Relaxed structures: Hf2RuAl3

Films of Hf2RuAl3 with (10-10) faces were cut to different thicknesses. Each has the bulk's composition, and bare surfaces. Indices refer to the conventional cell of the ordered crystal (P63/mmc). The in-plane lattice was held at the bulk's, and all atoms relaxed.

The (10-10) surface of Hf2RuAl3 (P63/mmc), 4.5 Å film, relaxed in r2SCAN (VASP):
12
Lattice="5.224 0 0 0 8.4422 0 0 0 16.0185" pbc="T T F"
Al 2.612 2.111 6.436
Hf 0 0.541 6.669
Hf 0 3.68 6.669
Al 1.283 6.332 7.206
Al 3.941 6.332 7.206
Ru 2.612 0 8.009
Ru 2.612 4.221 8.009
Al 1.283 2.111 8.812
Al 3.941 2.111 8.812
Hf 0 4.763 9.35
Hf 0 7.901 9.35
Al 2.612 6.332 9.582

The (10-10) surface of Hf2RuAl3 (P63/mmc), 4.5 Å film, relaxed in PBEsol (GPAW):
12
Lattice="5.2185 0 0 0 8.4081 0 0 0 16.0185" pbc="T T F"
Al 2.609 2.102 6.456
Hf 0 0.546 6.707
Hf 0 3.658 6.707
Al 1.283 6.306 7.177
Al 3.936 6.306 7.177
Ru 2.609 0 8.009
Ru 2.609 4.204 8.009
Al 1.283 2.102 8.841
Al 3.936 2.102 8.841
Hf 0 4.75 9.312
Hf 0 7.862 9.312
Al 2.609 6.306 9.562

The (10-10) surface of Hf2RuAl3 (P63/mmc), 9.0 Å film, relaxed in r2SCAN (VASP):
24
Lattice="5.224 0 0 0 8.4422 0 0 0 20.5378" pbc="T T F"
Al 2.612 2.111 6.378
Hf 0 0.549 6.673
Hf 0 3.672 6.673
Al 1.276 6.332 7.22
Al 3.948 6.332 7.22
Ru 2.612 4.239 7.997
Ru 2.612 8.425 7.997
Al 1.313 2.111 8.735
Al 3.911 2.111 8.735
Hf 0 4.721 9.547
Al 2.612 6.332 9.501
Hf 0 7.942 9.547
Hf 2.612 0.5 10.991
Al 0 2.111 11.037
Hf 2.612 3.721 10.991
Al 1.299 6.332 11.803
Al 3.925 6.332 11.803
Ru 0 0.018 12.54
Ru 0 4.204 12.54
Al 1.336 2.111 13.318
Al 3.888 2.111 13.318
Hf 2.612 4.77 13.865
Hf 2.612 7.893 13.865
Al 0 6.332 14.16

The (10-10) surface of Hf2RuAl3 (P63/mmc), 9.0 Å film, relaxed in PBEsol (GPAW):
24
Lattice="5.2185 0 0 0 8.4081 0 0 0 20.5378" pbc="T T F"
Al 2.609 2.102 6.379
Hf 0 0.549 6.694
Hf 0 3.655 6.694
Al 1.276 6.306 7.198
Al 3.942 6.306 7.198
Ru 2.609 4.22 7.99
Ru 2.609 8.392 7.99
Al 1.313 2.102 8.751
Al 3.906 2.102 8.751
Hf 0 4.7 9.546
Al 2.609 6.306 9.491
Hf 0 7.912 9.546
Hf 2.609 0.496 10.991
Al 0 2.102 11.047
Hf 2.609 3.708 10.991
Al 1.297 6.306 11.787
Al 3.922 6.306 11.787
Ru 0 0.016 12.547
Ru 0 4.188 12.547
Al 1.333 2.102 13.34
Al 3.886 2.102 13.34
Hf 2.609 4.753 13.844
Hf 2.609 7.859 13.844
Al 0 6.306 14.159

The (10-10) surface of Hf2RuAl3 (P63/mmc), 13.6 Å film, relaxed in r2SCAN (VASP):
36
Lattice="5.224 0 0 0 8.4422 0 0 0 25.0572" pbc="T T F"
Al 2.612 2.111 6.375
Hf 0 0.555 6.661
Hf 0 3.666 6.661
Al 1.275 6.332 7.225
Al 3.949 6.332 7.225
Ru 2.612 4.235 8.015
Ru 2.612 8.428 8.015
Al 1.314 2.111 8.731
Al 3.91 2.111 8.731
Hf 0 4.725 9.532
Al 2.612 6.332 9.504
Hf 0 7.939 9.532
Hf 2.612 0.483 11.016
Al 0 2.111 11.019
Hf 2.612 3.738 11.016
Al 1.308 6.332 11.776
Al 3.916 6.332 11.776
Ru 0 0 12.529
Ru 0 4.221 12.529
Al 1.308 2.111 13.282
Al 3.916 2.111 13.282
Hf 2.612 4.704 14.041
Al 0 6.332 14.038
Hf 2.612 7.959 14.041
Hf 0 0.504 15.525
Hf 0 3.718 15.525
Al 2.612 2.111 15.554
Al 1.314 6.332 16.327
Al 3.91 6.332 16.327
Ru 2.612 0.014 17.042
Ru 2.612 4.207 17.042
Al 1.275 2.111 17.832
Al 3.949 2.111 17.832
Hf 0 4.776 18.396
Hf 0 7.887 18.396
Al 2.612 6.332 18.682

The (10-10) surface of Hf2RuAl3 (P63/mmc), 13.6 Å film, relaxed in PBEsol (GPAW):
36
Lattice="5.2185 0 0 0 8.4081 0 0 0 25.0572" pbc="T T F"
Al 2.609 2.102 6.374
Hf 0 0.554 6.681
Hf 0 3.65 6.681
Al 1.274 6.306 7.202
Al 3.944 6.306 7.202
Ru 2.609 4.218 8.004
Ru 2.609 8.394 8.004
Al 1.315 2.102 8.745
Al 3.904 2.102 8.745
Hf 0 4.705 9.53
Al 2.609 6.306 9.493
Hf 0 7.908 9.53
Hf 2.609 0.478 11.018
Al 0 2.102 11.019
Hf 2.609 3.726 11.018
Al 1.308 6.306 11.772
Al 3.911 6.306 11.772
Ru 0 0 12.529
Ru 0 4.204 12.529
Al 1.308 2.102 13.285
Al 3.911 2.102 13.285
Hf 2.609 4.682 14.039
Al 0 6.306 14.038
Hf 2.609 7.93 14.039
Hf 0 0.501 15.528
Hf 0 3.703 15.528
Al 2.609 2.102 15.564
Al 1.315 6.306 16.312
Al 3.904 6.306 16.312
Ru 2.609 0.014 17.053
Ru 2.609 4.19 17.053
Al 1.274 2.102 17.855
Al 3.944 2.102 17.855
Hf 0 4.758 18.377
Hf 0 7.854 18.377
Al 2.609 6.306 18.683
